Relaxed point defects in Y19Ir4In17 (P4/m)

Each is one defect in a periodic cell, named by the atoms that it adds and removes. Nearby atoms may have rearranged, and its site needn't be the most stable one. Unless it was free, the lattice is the bulk crystal's, which may come from another functional.

One In vacancy (In50Ir12Y57, net moment 3.1 μB), relaxed in r2SCAN:
119
Lattice="0 0 11.0415 16.5792 0 0 16.5792 16.5792 22.083" pbc="T T T"
In 0.02 0.018 1.84
In 11.235 0.826 1.84
Ir 2.98 1.018 1.84
Y 14.132 1.191 3.678
Y 4.936 1.707 3.679
Y 17.795 2.485 3.67
In 0.017 0.015 5.513
In 11.249 0.831 5.514
Ir 2.98 1.033 5.516
In 7.501 2.606 5.525
Ir 15.559 2.974 5.515
In 12.666 3.624 5.517
In 20.214 3.955 5.503
Y 14.137 1.193 7.361
Y 4.926 1.707 7.361
Y 17.783 2.476 7.361
Y 10.09 3.161 7.361
Y 14.903 4.933 7.361
Y 6.339 5.011 7.361
In 0.017 0.015 9.209
In 11.249 0.831 9.209
Ir 2.98 1.033 9.206
In 7.501 2.606 9.197
Ir 15.559 2.974 9.207
In 12.666 3.624 9.205
In 20.214 3.955 9.219
In 17.426 5.371 9.212
In 8.957 5.616 9.189
Y 14.132 1.191 11.044
Y 4.936 1.707 11.043
Y 10.078 3.176 11.046
Y 14.889 4.937 11.045
Y 6.354 5.027 11.036
Y 11.549 6.331 11.048
Y 17.795 2.485 11.052
Y 19.792 6.572 11.052
Y 8.259 8.256 11.053
In 7.501 2.611 12.882
Ir 15.556 2.977 12.882
In 12.66 3.622 12.882
In 20.285 4.028 12.882
In 17.432 5.375 12.882
In 8.894 5.648 12.882
In 13.949 7.497 12.882
In 10.934 8.944 12.882
In 19.163 9.082 12.882
Y 10.078 3.176 14.717
Y 14.889 4.937 14.719
Y 6.354 5.027 14.728
Y 11.549 6.331 14.715
Y 19.792 6.572 14.711
Y 8.259 8.256 14.711
Y 16.56 8.299 14.727
Y 13.401 10.079 14.72
Y 21.58 10.148 14.687
In 22.23 7.608 16.498
In 24.181 10.921 16.549
In 17.426 5.371 16.551
In 8.957 5.616 16.575
In 13.952 7.494 16.556
In 10.944 8.941 16.551
In 19.167 9.102 16.582
In 15.739 11.244 16.57
Y 11.573 6.33 18.403
Y 19.76 6.519 18.403
Y 8.3 8.278 18.403
Y 16.554 8.299 18.403
Y 13.39 10.076 18.403
Y 21.589 10.215 18.403
Y 26.804 11.549 18.403
Y 18.269 11.664 18.403
Y 23.083 13.395 18.403
In 13.952 7.494 20.249
In 19.167 9.102 20.223
In 15.739 11.244 20.235
In 12.952 12.658 20.239
Ir 17.608 13.618 20.245
In 25.659 13.953 20.246
In 22.23 7.608 20.307
In 10.944 8.941 20.254
In 24.181 10.921 20.257
In 20.508 12.938 20.25
Y 16.56 8.299 22.078
Y 13.401 10.079 22.085
Y 21.58 10.148 22.118
Y 26.802 11.547 22.084
Y 18.267 11.652 22.082
Y 23.078 13.372 22.088
Y 15.391 14.133 22.083
Y 28.223 14.876 22.084
Y 19.052 15.392 22.088
Y 24.873 16.57 22.085
In 24.153 10.825 23.923
In 15.732 11.252 23.923
In 12.95 12.653 23.923
In 20.508 12.921 23.923
Ir 17.604 13.611 23.923
In 25.665 13.967 23.923
Ir 30.183 15.545 23.923
In 21.942 15.742 23.923
Y 26.802 11.547 25.763
Y 18.267 11.652 25.764
Y 23.078 13.372 25.758
Y 15.391 14.133 25.764
Y 28.223 14.876 25.762
Y 19.052 15.392 25.759
Y 24.873 16.57 25.761
In 12.952 12.658 27.608
In 20.508 12.938 27.596
Ir 17.608 13.618 27.602
In 25.659 13.953 27.601
Ir 30.179 15.549 27.604
In 21.934 15.746 27.598
Y 15.397 14.141 29.444
Y 28.218 14.882 29.444
Y 19.044 15.394 29.444
Y 24.87 16.577 29.444
Ir 30.179 15.549 31.284
In 21.934 15.746 31.29
